Relaxed structures from a DFT study of Al on Si's site at the C core of the basal 30° Shockley partial in SiC (P63mc)

They can include metastable forms and reference structures, such as a clean host or a free molecule. Learned potentials proposed many of the starting structures, and made any amorphous part.

The defect in the dipole's cell (AlC448Si447, charge -1), relaxed in r2SCAN:
896
Lattice="19.1785 -20.1684 -0.681 18.2296 20.1684 0.7312 0 0 12.3107" pbc="T T T"
Si 17.138 0.309 0.033
Si 20.816 -2.199 0.135
C 15.394 -0.331 0.092
Al 11.874 0.279 0.081
C 17.269 -17.957 0.191
Si 20.835 -17.332 0.194
C 20.886 -15.442 0.248
C 20.897 -5.353 0.243
Si 19.104 -4.728 0.231
C 19.053 -2.834 0.161
C 24.433 -2.8 0.186
Si 15.485 -2.216 0.197
Si 26.208 -2.137 0.197
C 15.552 -15.435 0.285
Si 19.113 -14.809 0.259
C 19.14 -12.914 0.291
C 24.5 -12.925 0.313
Si 15.584 -12.288 0.326
Si 20.925 -12.29 0.291
C 15.592 -10.405 0.326
C 20.932 -10.398 0.303
Si 17.368 -9.772 0.303
Si 22.714 -9.762 0.323
C 17.362 -7.88 0.286
C 22.706 -7.86 0.318
Si 15.581 -7.259 0.301
Si 20.918 -7.243 0.285
C 15.562 -5.377 0.274
Si 13.78 -4.749 0.314
Si 24.473 -4.696 0.279
C 13.74 -2.862 0.281
Si 10.245 -2.304 0.335
C 13.805 -12.905 0.365
C 10.257 -10.393 0.429
C 26.287 -10.4 0.384
Si 12.037 -9.774 0.377
C 12.033 -7.895 0.359
Si 10.253 -7.283 0.419
Si 26.285 -7.211 0.392
C 10.249 -5.417 0.424
C 26.281 -5.299 0.359
Si 28.071 -9.767 0.45
C 28.066 -7.854 0.477
Si 8.478 -4.786 0.498
Si 29.895 -4.699 0.543
C 8.479 -2.92 0.54
C 31.673 -5.35 0.596
C 29.94 -2.801 0.603
Si 5 -2.221 0.649
Si 8.668 0.24 0.573
C 3.218 -2.844 0.665
Si 31.754 -2.192 0.689
C 5.069 -0.327 0.746
C 31.88 -0.297 0.836
Si 3.324 0.313 0.776
Si 35.421 0.321 0.837
Si 30.142 0.344 0.91
C 3.423 2.204 0.871
Si 7.055 2.787 0.934
C 8.843 2.117 0.983
C 30.202 2.242 1.025
Si 33.739 2.845 0.961
C 7.087 4.689 0.993
Si 5.303 5.338 0.963
Si 7.111 7.862 1.04
Si 28.48 2.971 1.142
Si 10.698 5.3 1.118
Si 32.017 5.374 1.07
C 10.689 7.218 1.123
C 28.49 4.826 1.164
Si 26.71 5.42 1.241
C 26.708 7.297 1.233
Si 12.473 7.854 1.205
Si 28.488 7.904 1.173
C 12.465 9.757 1.215
Si 24.927 10.399 1.229
C 24.928 12.279 1.225
Si 12.473 12.923 1.248
C 24.999 2.252 1.316
Si 12.508 2.791 1.334
C 12.5 4.7 1.263
C 23.182 4.752 1.323
Si 16.074 5.347 1.326
Si 21.403 5.372 1.343
C 16.052 7.247 1.283
C 21.384 7.264 1.31
Si 17.827 7.875 1.304
Si 23.153 7.896 1.285
C 17.818 9.766 1.292
C 23.149 9.776 1.266
Si 14.249 10.39 1.261
Si 19.597 10.399 1.292
C 14.253 12.292 1.281
C 19.604 12.292 1.3
Si 17.828 12.915 1.308
Si 23.16 12.909 1.27
C 17.853 14.805 1.339
C 23.174 14.791 1.301
Si 16.082 15.438 1.338
Si 21.411 15.432 1.337
Si 25.073 0.352 1.437
C 14.334 2.186 1.42
C 19.707 2.216 1.428
Si 17.914 2.835 1.426
Si 23.223 2.864 1.372
C 17.865 4.726 1.358
C 16.132 17.334 1.399
Si 17.923 17.964 1.416
C 23.344 -0.297 1.527
Si 19.806 0.32 1.536
C 18.001 19.859 1.494
C 18.062 -0.322 1.577
Si 14.441 0.285 1.616
C 19.929 -17.959 1.719
Si 18.166 -17.329 1.738
C 16.395 -2.848 1.736
C 21.731 -2.823 1.696
Si 18.148 -2.21 1.688
Si 23.5 -2.181 1.69
C 18.214 -15.44 1.793
Si 16.446 -14.806 1.824
Si 21.793 -14.815 1.796
C 21.818 -12.916 1.828
Si 18.251 -12.29 1.835
Si 23.606 -12.294 1.85
C 18.26 -10.403 1.84
Si 20.038 -9.768 1.839
C 14.695 -7.883 1.849
C 20.031 -7.872 1.825
Si 18.247 -7.252 1.818
C 18.226 -5.366 1.782
C 23.582 -5.334 1.82
Si 16.439 -4.738 1.795
Si 21.781 -4.717 1.776
C 27.207 -2.721 1.816
Si 12.835 -2.231 1.829
C 12.709 -0.387 1.784
C 16.47 -12.914 1.855
Si 12.924 -12.275 1.915
C 12.928 -10.4 1.908
C 23.609 -10.395 1.869
Si 14.702 -9.771 1.868
Si 25.393 -9.759 1.914
C 25.387 -7.847 1.92
Si 12.913 -7.264 1.885
Si 23.597 -7.23 1.861
C 12.895 -5.382 1.871
Si 11.114 -4.753 1.945
Si 27.191 -4.654 1.904
Si 9.364 -9.774 1.976
C 9.362 -7.901 1.964
Si 7.59 -7.277 2.025
Si 28.965 -7.224 2.033
C 7.597 -5.406 2.049
C 11.067 -2.836 1.953
C 28.976 -5.317 2.051
Si 5.84 -4.749 2.106
Si 7.668 -2.261 2.115
Si 29.052 -2.16 2.144
Si 32.582 -4.722 2.159
C 5.874 -2.857 2.164
C 32.632 -2.825 2.227
Si 2.349 -2.208 2.215
C 7.824 -0.368 2.19
Si 34.432 -2.201 2.266
C 2.417 -0.313 2.292
Si 0.667 0.319 2.315
Si 6.03 0.286 2.273
Si 27.635 0.55 2.347
C 34.52 -0.306 2.364
Si 32.762 0.329 2.401
C 6.124 2.175 2.441
Si 4.346 2.819 2.427
C 29.274 -0.293 2.455
C 32.845 2.219 2.495
C 4.393 4.714 2.486
Si 9.784 2.72 2.611
Si 31.092 2.861 2.566
C 9.791 4.646 2.622
C 31.125 4.749 2.615
Si 8.002 5.308 2.556
C 8.007 7.223 2.583
C 27.62 2.368 2.705
Si 29.37 5.418 2.695
C 29.376 7.294 2.704
Si 9.793 7.85 2.651
C 9.786 9.758 2.679
Si 11.569 10.393 2.745
Si 25.852 2.918 2.825
C 25.827 4.79 2.798
Si 13.395 5.332 2.798
Si 24.054 5.397 2.845
C 13.377 7.237 2.761
C 18.721 7.255 2.85
C 24.043 7.281 2.821
Si 15.154 7.866 2.81
Si 20.493 7.884 2.846
Si 25.817 7.903 2.778
C 15.145 9.761 2.806
C 20.486 9.77 2.83
C 25.815 9.776 2.76
Si 16.926 10.394 2.829
Si 22.262 10.402 2.81
C 11.569 12.302 2.772
C 16.932 12.292 2.842
C 22.268 12.29 2.812
Si 15.153 12.915 2.83
Si 20.496 12.915 2.839
C 11.607 2.132 2.893
C 22.357 2.23 2.931
Si 15.232 2.818 2.945
C 15.191 4.713 2.867
C 20.527 4.736 2.894
Si 18.744 5.359 2.889
C 15.178 14.808 2.862
C 20.517 14.801 2.87
Si 18.75 15.436 2.887
C 18.794 17.33 2.945
C 26.056 -0.247 2.99
Si 22.446 0.335 3.047
C 17.038 2.205 2.975
Si 20.576 2.847 2.953
C 15.42 -0.336 3.144
C 20.702 -0.311 3.094
Si 17.154 0.308 3.094
C 19.052 -2.835 3.241
Si 20.814 -2.199 3.214
C 17.269 -17.957 3.268
Si 20.837 -17.334 3.27
C 20.887 -15.442 3.325
Si 19.113 -14.81 3.336
C 15.566 -5.382 3.35
C 20.897 -5.354 3.322
Si 19.104 -4.728 3.31
C 13.75 -2.884 3.348
C 24.449 -2.787 3.262
Si 15.492 -2.223 3.265
Si 26.236 -2.118 3.281
Si 11.815 0.241 3.306
C 15.552 -15.435 3.362
C 13.806 -12.905 3.442
C 19.14 -12.914 3.368
C 24.499 -12.923 3.391
Si 15.585 -12.288 3.401
Si 20.925 -12.29 3.368
C 15.593 -10.405 3.401
C 20.932 -10.399 3.38
Si 17.369 -9.773 3.38
Si 22.713 -9.763 3.401
C 12.033 -7.895 3.436
C 17.363 -7.882 3.362
C 22.705 -7.862 3.396
Si 15.583 -7.262 3.378
Si 20.918 -7.244 3.363
C 26.283 -5.299 3.435
Si 13.785 -4.762 3.391
Si 24.479 -4.69 3.356
C 10.256 -10.391 3.507
C 26.287 -10.402 3.461
Si 12.037 -9.774 3.453
Si 28.071 -9.768 3.527
Si 10.253 -7.286 3.487
Si 26.285 -7.211 3.469
C 10.248 -5.418 3.495
C 28.067 -7.854 3.554
Si 8.478 -4.79 3.586
Si 29.894 -4.7 3.626
C 8.475 -2.918 3.647
Si 10.234 -2.317 3.597
C 31.672 -5.35 3.674
C 3.219 -2.844 3.737
C 29.936 -2.803 3.693
Si 5.001 -2.221 3.718
Si 31.748 -2.187 3.774
C 5.081 -0.326 3.789
Si 3.33 0.312 3.832
Si 8.6 0.259 3.835
C 31.86 -0.293 3.932
Si 35.423 0.321 3.914
C 3.426 2.202 3.946
Si 30.102 0.352 4.005
Si 7.039 2.8 4.019
Si 33.739 2.846 4.038
Si 5.301 5.342 4.041
C 8.812 2.138 4.082
C 30.205 2.24 4.109
C 7.082 4.696 4.073
Si 32.018 5.374 4.147
Si 7.112 7.86 4.117
C 10.224 -0.509 4.164
Si 28.474 2.927 4.229
C 28.486 4.802 4.245
Si 10.7 5.294 4.192
C 10.691 7.213 4.198
C 12.504 4.689 4.328
Si 26.712 5.415 4.319
C 26.709 7.294 4.31
Si 12.473 7.853 4.282
Si 28.487 7.907 4.252
C 12.464 9.756 4.293
C 23.15 9.776 4.344
Si 14.248 10.39 4.339
Si 24.927 10.4 4.306
C 24.929 12.279 4.302
Si 12.472 12.923 4.325
Si 23.16 12.909 4.346
C 24.999 2.261 4.39
Si 12.534 2.791 4.419
Si 23.224 2.866 4.447
C 17.865 4.725 4.436
C 23.182 4.754 4.4
Si 16.074 5.345 4.404
Si 21.404 5.373 4.42
C 16.052 7.245 4.361
C 21.384 7.265 4.387
Si 17.827 7.875 4.382
Si 23.153 7.896 4.362
C 17.818 9.765 4.37
Si 19.597 10.398 4.37
C 14.253 12.292 4.359
C 19.604 12.292 4.378
Si 17.828 12.915 4.386
C 17.853 14.805 4.417
C 23.174 14.792 4.374
Si 16.082 15.438 4.416
Si 21.411 15.432 4.412
Si 25.113 0.37 4.498
C 14.357 2.189 4.494
C 19.705 2.215 4.507
Si 17.913 2.833 4.505
C 16.132 17.333 4.477
Si 17.923 17.964 4.494
C 23.365 -0.289 4.587
Si 19.8 0.319 4.617
C 18.001 19.859 4.573
C 18.05 -0.321 4.66
Si 14.54 0.292 4.668
C 19.932 -17.96 4.796
Si 18.167 -17.33 4.816
C 16.389 -2.846 4.816
C 21.736 -2.82 4.771
Si 18.145 -2.209 4.767
Si 23.506 -2.174 4.762
C 12.853 -0.369 4.777
C 18.215 -15.44 4.87
Si 16.446 -14.806 4.902
Si 21.79 -14.812 4.875
C 16.47 -12.913 4.933
C 21.817 -12.914 4.906
Si 18.251 -12.29 4.912
Si 23.606 -12.294 4.928
C 18.259 -10.403 4.918
C 23.609 -10.396 4.947
Si 14.707 -9.778 4.946
Si 20.038 -9.768 4.916
C 14.706 -7.897 4.926
C 20.03 -7.873 4.903
Si 18.246 -7.253 4.896
Si 23.598 -7.23 4.937
C 18.224 -5.366 4.86
C 23.583 -5.334 4.894
Si 16.436 -4.738 4.874
Si 21.784 -4.716 4.853
C 27.198 -2.731 4.897
Si 12.879 -2.262 4.89
Si 12.924 -12.275 4.992
C 12.928 -10.399 4.985
Si 25.394 -9.76 4.991
C 9.365 -7.893 5.043
C 25.388 -7.846 4.997
Si 12.929 -7.288 4.964
C 12.928 -5.425 4.95
Si 11.155 -4.837 5.021
Si 27.189 -4.658 4.982
C 11.169 -3.01 5.024
Si 9.366 -9.771 5.055
Si 7.589 -7.277 5.103
Si 28.965 -7.225 5.111
C 7.59 -5.406 5.127
C 28.973 -5.321 5.129
Si 5.83 -4.755 5.184
Si 32.583 -4.724 5.236
C 5.843 -2.87 5.242
Si 7.605 -2.251 5.198
Si 29.022 -2.148 5.223
C 32.637 -2.828 5.303
Si 2.355 -2.208 5.292
Si 34.434 -2.201 5.342
C 7.615 -0.358 5.291
C 2.436 -0.313 5.367
C 34.526 -0.306 5.439
Si 0.675 0.317 5.391
Si 5.931 0.303 5.365
C 29.162 -0.263 5.515
Si 32.774 0.33 5.47
C 6.1 2.189 5.522
Si 4.335 2.831 5.508
C 32.848 2.22 5.573
Si 31.096 2.863 5.64
C 4.387 4.721 5.564
Si 8.004 5.308 5.634
Si 9.802 2.737 5.684
C 9.797 4.653 5.699
C 31.126 4.751 5.692
C 8.008 7.223 5.661
Si 9.794 7.848 5.729
C 27.591 2.372 5.779
Si 29.371 5.42 5.764
C 13.374 7.23 5.837
C 29.377 7.295 5.779
C 9.787 9.757 5.756
C 25.816 9.778 5.837
Si 11.569 10.393 5.822
C 11.569 12.302 5.849
C 10.244 -0.516 5.902
Si 25.837 2.928 5.9
C 15.19 4.713 5.947
C 25.822 4.797 5.878
Si 13.392 5.323 5.878
Si 24.05 5.4 5.923
C 18.722 7.255 5.927
C 24.042 7.284 5.899
Si 15.153 7.864 5.887
Si 20.494 7.884 5.924
Si 25.817 7.904 5.855
C 15.144 9.759 5.884
C 20.487 9.77 5.908
Si 16.925 10.393 5.906
Si 22.263 10.403 5.888
C 16.932 12.291 5.92
C 22.269 12.291 5.889
Si 15.153 12.915 5.908
Si 20.497 12.916 5.917
C 15.179 14.807 5.939
C 20.518 14.802 5.947
C 25.948 -0.285 6.047
C 11.638 2.154 5.954
C 22.362 2.23 6.008
Si 15.233 2.819 6.03
Si 20.578 2.847 6.03
C 20.529 4.736 5.971
Si 18.745 5.36 5.967
Si 18.751 15.437 5.965
C 18.797 17.331 6.022
Si 22.459 0.335 6.115
Si 27.59 0.554 6.142
C 17.037 2.206 6.057
C 15.402 -0.332 6.247
C 20.713 -0.311 6.167
Si 11.872 0.262 6.213
Si 17.148 0.309 6.189
C 17.268 -17.957 6.346
Si 20.835 -17.333 6.349
C 19.056 -2.835 6.316
C 24.433 -2.8 6.341
Si 20.819 -2.199 6.29
C 15.551 -15.435 6.441
C 20.886 -15.442 6.403
Si 19.113 -14.809 6.415
C 19.14 -12.914 6.446
Si 20.925 -12.29 6.446
C 17.362 -7.881 6.441
Si 20.918 -7.244 6.44
C 15.564 -5.379 6.43
C 20.898 -5.354 6.399
Si 19.105 -4.729 6.386
Si 24.473 -4.696 6.434
C 13.745 -2.867 6.439
Si 15.493 -2.22 6.353
Si 26.208 -2.137 6.352
C 13.805 -12.905 6.52
C 24.501 -12.926 6.468
Si 15.584 -12.289 6.481
C 15.592 -10.406 6.482
C 20.932 -10.398 6.458
C 26.287 -10.402 6.539
Si 12.036 -9.775 6.533
Si 17.369 -9.772 6.458
Si 22.714 -9.762 6.479
C 12.032 -7.897 6.514
C 22.706 -7.861 6.473
Si 15.582 -7.261 6.456
Si 26.285 -7.211 6.547
C 26.281 -5.299 6.514
Si 13.781 -4.756 6.472
Si 10.253 -2.317 6.496
C 10.257 -10.393 6.584
Si 28.071 -9.768 6.605
C 28.066 -7.854 6.632
Si 10.253 -7.285 6.575
C 10.249 -5.415 6.58
Si 8.48 -4.783 6.653
Si 29.895 -4.699 6.698
C 8.486 -2.907 6.692
Si 8.667 0.247 6.745
C 31.673 -5.35 6.751
C 3.219 -2.844 6.82
C 29.94 -2.801 6.759
Si 4.999 -2.22 6.805
Si 31.753 -2.192 6.845
C 5.071 -0.327 6.9
Si 3.325 0.312 6.93
C 31.88 -0.297 6.991
Si 35.42 0.321 6.991
C 3.423 2.203 7.026
Si 30.142 0.344 7.065
C 8.846 2.115 7.141
Si 7.052 2.786 7.091
Si 33.739 2.845 7.116
C 7.089 4.686 7.149
Si 5.304 5.337 7.118
C 30.202 2.242 7.181
Si 32.017 5.374 7.225
Si 7.112 7.86 7.195
Si 28.48 2.971 7.298
C 28.49 4.826 7.319
Si 10.699 5.295 7.276
C 10.69 7.214 7.277
Si 28.487 7.904 7.329
C 12.498 4.686 7.411
Si 26.709 5.42 7.397
C 16.053 7.247 7.438
C 26.708 7.296 7.388
Si 12.473 7.854 7.359
Si 23.153 7.897 7.44
C 12.464 9.757 7.37
C 17.818 9.766 7.447
C 23.15 9.776 7.422
Si 14.249 10.39 7.416
Si 19.597 10.399 7.448
Si 24.927 10.399 7.384
C 14.253 12.292 7.437
C 24.929 12.279 7.38
Si 12.472 12.923 7.403
Si 23.159 12.909 7.426
C 24.999 2.252 7.471
Si 12.522 2.783 7.511
Si 23.223 2.864 7.528
C 17.866 4.726 7.513
C 23.182 4.753 7.478
Si 16.076 5.348 7.482
Si 21.403 5.372 7.498
C 21.384 7.264 7.465
Si 17.828 7.875 7.459
C 19.604 12.292 7.455
Si 17.828 12.915 7.463
C 17.852 14.805 7.494
C 23.174 14.791 7.456
Si 16.081 15.438 7.493
Si 21.411 15.432 7.492
Si 25.074 0.352 7.593
C 14.342 2.189 7.577
C 19.708 2.216 7.583
Si 17.916 2.836 7.583
C 16.131 17.334 7.554
Si 17.922 17.964 7.571
C 18 19.859 7.648
C 18.068 -0.322 7.73
C 23.345 -0.297 7.683
Si 19.81 0.32 7.69
Si 18.151 -2.21 7.843
Si 23.501 -2.181 7.845
C 12.661 -0.35 7.848
Si 14.451 0.294 7.759
C 19.929 -17.959 7.874
Si 18.166 -17.329 7.893
C 18.214 -15.44 7.948
C 18.227 -5.366 7.937
Si 21.782 -4.718 7.932
C 16.399 -2.849 7.89
C 21.732 -2.823 7.852
Si 16.446 -14.806 7.979
Si 21.792 -14.815 7.951
C 16.47 -12.914 8.01
C 21.818 -12.916 7.983
Si 18.251 -12.29 7.99
Si 23.606 -12.294 8.005
C 18.26 -10.403 7.996
C 23.609 -10.395 8.023
Si 14.702 -9.772 8.023
Si 20.038 -9.768 7.994
C 14.695 -7.883 8.004
C 20.031 -7.872 7.98
Si 12.912 -7.267 8.041
Si 18.247 -7.253 7.973
Si 23.597 -7.23 8.016
C 12.894 -5.385 8.025
C 23.582 -5.334 7.975
Si 16.441 -4.739 7.951
C 27.207 -2.721 7.972
Si 12.83 -2.231 7.971
Si 12.924 -12.275 8.07
C 12.928 -10.4 8.063
Si 9.364 -9.774 8.132
Si 25.393 -9.759 8.068
C 9.362 -7.9 8.119
C 25.387 -7.846 8.075
Si 11.115 -4.755 8.103
Si 27.191 -4.654 8.059
C 11.068 -2.834 8.109
Si 7.59 -7.275 8.179
Si 28.965 -7.224 8.188
C 7.598 -5.401 8.202
C 28.976 -5.317 8.206
Si 5.84 -4.748 8.261
Si 32.582 -4.722 8.314
C 5.875 -2.856 8.318
Si 7.667 -2.257 8.275
Si 29.052 -2.16 8.299
C 7.82 -0.365 8.346
C 32.632 -2.825 8.382
Si 2.348 -2.208 8.37
Si 34.432 -2.201 8.421
C 2.415 -0.313 8.445
Si 6.025 0.287 8.43
C 34.52 -0.306 8.52
Si 0.665 0.319 8.469
Si 27.636 0.55 8.503
C 29.274 -0.293 8.61
Si 32.762 0.329 8.557
C 6.122 2.176 8.597
Si 4.344 2.82 8.583
C 4.392 4.714 8.641
C 32.844 2.219 8.651
Si 31.092 2.861 8.721
Si 8.002 5.309 8.713
C 8.007 7.224 8.739
Si 9.785 2.724 8.777
C 9.79 4.649 8.778
C 31.125 4.749 8.77
Si 9.793 7.851 8.806
C 9.786 9.759 8.833
C 27.62 2.368 8.861
Si 29.37 5.418 8.85
C 13.377 7.238 8.911
C 29.376 7.294 8.86
Si 25.817 7.903 8.933
C 25.815 9.776 8.915
Si 11.569 10.393 8.9
C 11.569 12.302 8.927
C 11.608 2.138 9.05
Si 25.852 2.917 8.981
C 15.191 4.715 9.021
C 20.527 4.736 9.049
C 25.827 4.79 8.954
Si 13.395 5.335 8.951
Si 18.744 5.359 9.046
Si 24.054 5.397 9.001
C 18.721 7.255 9.005
C 24.043 7.281 8.977
Si 15.154 7.867 8.964
Si 20.493 7.884 9.002
C 15.145 9.761 8.961
C 20.486 9.77 8.985
Si 16.926 10.394 8.984
Si 22.262 10.403 8.965
C 16.932 12.292 8.997
C 22.268 12.29 8.967
Si 15.153 12.915 8.985
Si 20.496 12.915 8.995
C 15.178 14.808 9.017
C 20.516 14.801 9.025
Si 18.75 15.436 9.043
C 26.056 -0.247 9.146
C 17.039 2.207 9.13
C 22.357 2.23 9.086
Si 15.234 2.821 9.108
Si 20.576 2.847 9.109
C 18.794 17.33 9.1
Si 17.154 0.309 9.242
Si 22.446 0.335 9.203
C 15.421 -0.334 9.281
C 20.702 -0.311 9.25
C 17.269 -17.957 9.423
Si 20.835 -17.333 9.425
C 19.052 -2.834 9.397
C 24.449 -2.787 9.418
Si 15.49 -2.221 9.415
Si 20.814 -2.199 9.37
Si 26.236 -2.118 9.436
C 15.552 -15.435 9.518
C 20.886 -15.442 9.48
Si 19.113 -14.809 9.492
C 19.14 -12.914 9.524
C 24.498 -12.921 9.546
Si 20.925 -12.29 9.524
C 20.932 -10.398 9.535
Si 17.369 -9.772 9.535
C 17.363 -7.881 9.517
Si 15.583 -7.261 9.533
Si 20.918 -7.244 9.518
C 15.566 -5.381 9.504
C 20.897 -5.354 9.478
Si 13.784 -4.758 9.541
Si 19.104 -4.728 9.466
Si 24.479 -4.689 9.511
C 13.749 -2.88 9.488
Si 11.803 0.246 9.47
C 13.806 -12.905 9.598
Si 15.585 -12.288 9.557
C 15.593 -10.405 9.556
C 26.287 -10.4 9.616
Si 12.037 -9.774 9.609
Si 22.714 -9.763 9.556
C 12.033 -7.895 9.591
C 22.705 -7.862 9.551
Si 10.253 -7.285 9.643
Si 26.285 -7.211 9.624
C 10.248 -5.418 9.65
C 26.283 -5.299 9.59
C 10.256 -10.391 9.662
Si 28.071 -9.767 9.682
C 28.067 -7.853 9.709
Si 8.477 -4.788 9.743
C 31.672 -5.35 9.83
Si 29.894 -4.7 9.781
C 8.472 -2.918 9.804
C 29.936 -2.803 9.849
Si 10.229 -2.31 9.76
C 3.218 -2.844 9.891
Si 5 -2.22 9.874
Si 31.748 -2.187 9.929
C 5.072 -0.325 9.941
Si 3.325 0.313 9.985
Si 8.593 0.263 9.996
C 31.86 -0.293 10.088
Si 35.423 0.321 10.07
C 3.424 2.203 10.101
Si 30.102 0.352 10.161
C 8.809 2.144 10.239
Si 7.039 2.803 10.176
Si 33.739 2.846 10.193
C 7.079 4.699 10.228
Si 5.3 5.344 10.196
C 10.209 -0.51 10.319
C 30.205 2.24 10.265
Si 32.018 5.374 10.302
Si 7.11 7.863 10.272
Si 28.474 2.927 10.385
C 28.486 4.802 10.401
Si 10.699 5.302 10.351
C 10.689 7.22 10.353
Si 12.473 7.854 10.436
Si 28.487 7.907 10.407
C 12.465 9.757 10.448
C 24.999 2.261 10.545
C 12.505 4.707 10.474
Si 26.712 5.415 10.475
C 16.052 7.246 10.516
C 21.384 7.265 10.543
C 26.709 7.294 10.466
Si 17.826 7.875 10.537
Si 23.153 7.897 10.517
C 17.818 9.765 10.525
C 23.15 9.776 10.499
Si 14.249 10.39 10.494
Si 19.597 10.399 10.526
Si 24.927 10.4 10.461
C 14.253 12.292 10.514
C 19.604 12.292 10.533
C 24.929 12.28 10.456
Si 12.472 12.923 10.48
Si 17.828 12.915 10.541
Si 23.16 12.91 10.501
C 23.174 14.792 10.529
C 14.353 2.192 10.648
Si 12.524 2.809 10.586
Si 23.224 2.866 10.603
C 17.864 4.725 10.592
C 23.182 4.753 10.555
Si 16.072 5.346 10.561
Si 21.403 5.373 10.575
C 17.853 14.805 10.572
Si 16.082 15.438 10.571
Si 21.411 15.432 10.567
C 16.132 17.334 10.632
Si 17.923 17.964 10.649
C 23.365 -0.289 10.743
Si 25.113 0.37 10.654
C 19.704 2.215 10.663
Si 17.912 2.833 10.661
C 18.001 19.859 10.728
C 12.877 -0.393 10.849
C 18.044 -0.32 10.813
Si 14.528 0.288 10.81
Si 19.796 0.319 10.771
C 21.735 -2.82 10.927
Si 18.14 -2.208 10.922
Si 23.505 -2.174 10.918
C 19.932 -17.96 10.951
Si 18.167 -17.33 10.971
C 18.215 -15.44 11.026
Si 21.789 -14.811 11.03
C 18.223 -5.365 11.015
C 23.583 -5.334 11.05
Si 16.434 -4.736 11.029
Si 21.784 -4.716 11.008
C 16.384 -2.843 10.969
Si 12.875 -2.242 11.034
Si 16.446 -14.806 11.057
C 16.47 -12.913 11.088
C 21.816 -12.913 11.061
Si 12.924 -12.274 11.147
Si 18.251 -12.29 11.068
Si 23.605 -12.293 11.084
C 12.929 -10.398 11.141
C 18.259 -10.402 11.074
C 23.609 -10.395 11.102
Si 14.707 -9.777 11.101
Si 20.038 -9.768 11.072
Si 25.394 -9.759 11.146
C 14.706 -7.896 11.082
C 20.03 -7.872 11.058
Si 12.93 -7.284 11.119
Si 18.245 -7.252 11.051
Si 23.598 -7.23 11.093
C 12.929 -5.422 11.102
Si 27.189 -4.658 11.137
C 27.198 -2.731 11.053
Si 9.366 -9.77 11.21
C 9.365 -7.893 11.198
C 25.388 -7.846 11.153
Si 11.155 -4.832 11.176
C 11.17 -3.01 11.177
Si 7.589 -7.278 11.258
Si 28.965 -7.225 11.267
C 7.589 -5.409 11.282
C 28.973 -5.321 11.285
Si 5.83 -4.754 11.339
Si 32.583 -4.724 11.391
C 5.841 -2.87 11.397
Si 2.355 -2.208 11.448
Si 7.605 -2.247 11.358
Si 29.022 -2.148 11.378
C 7.592 -0.353 11.439
C 32.637 -2.828 11.458
Si 34.434 -2.201 11.497
C 2.435 -0.313 11.523
Si 0.674 0.318 11.547
Si 5.918 0.307 11.517
C 34.527 -0.306 11.595
Si 32.774 0.33 11.626
C 29.162 -0.263 11.671
C 6.096 2.193 11.677
C 32.848 2.22 11.728
Si 4.333 2.833 11.663
C 4.385 4.723 11.719
Si 9.81 2.756 11.844
Si 31.096 2.863 11.796
C 31.126 4.751 11.847
Si 8 5.318 11.789
C 8.003 7.231 11.816
C 27.591 2.372 11.934
C 9.783 4.674 11.854
Si 29.371 5.421 11.919
C 29.377 7.295 11.934
Si 9.792 7.851 11.884
C 9.786 9.759 11.911
C 25.822 4.797 12.033
Si 13.39 5.328 12.033
C 13.374 7.235 11.993
Si 15.153 7.865 12.043
Si 25.817 7.904 12.01
C 15.144 9.76 12.039
C 25.816 9.778 11.992
Si 11.569 10.393 11.978
Si 22.263 10.403 12.043
C 11.569 12.302 12.005
C 22.269 12.292 12.045
C 10.185 -0.547 12.051
C 11.616 2.249 12.095
Si 25.837 2.928 12.055
C 15.188 4.713 12.102
C 20.528 4.736 12.126
Si 18.744 5.359 12.122
Si 24.05 5.4 12.078
C 18.721 7.255 12.083
C 24.042 7.284 12.054
Si 20.493 7.884 12.079
C 20.486 9.77 12.063
Si 16.925 10.394 12.062
C 16.932 12.291 12.075
Si 15.153 12.915 12.063
Si 20.497 12.916 12.072
C 15.179 14.807 12.094
C 20.518 14.802 12.103
Si 18.751 15.437 12.12
C 25.948 -0.285 12.202
C 17.035 2.206 12.213
C 22.361 2.23 12.163
Si 15.227 2.815 12.184
Si 20.577 2.846 12.185
C 18.797 17.331 12.178
C 20.709 -0.311 12.322
Si 22.457 0.335 12.27
Si 27.59 0.554 12.297
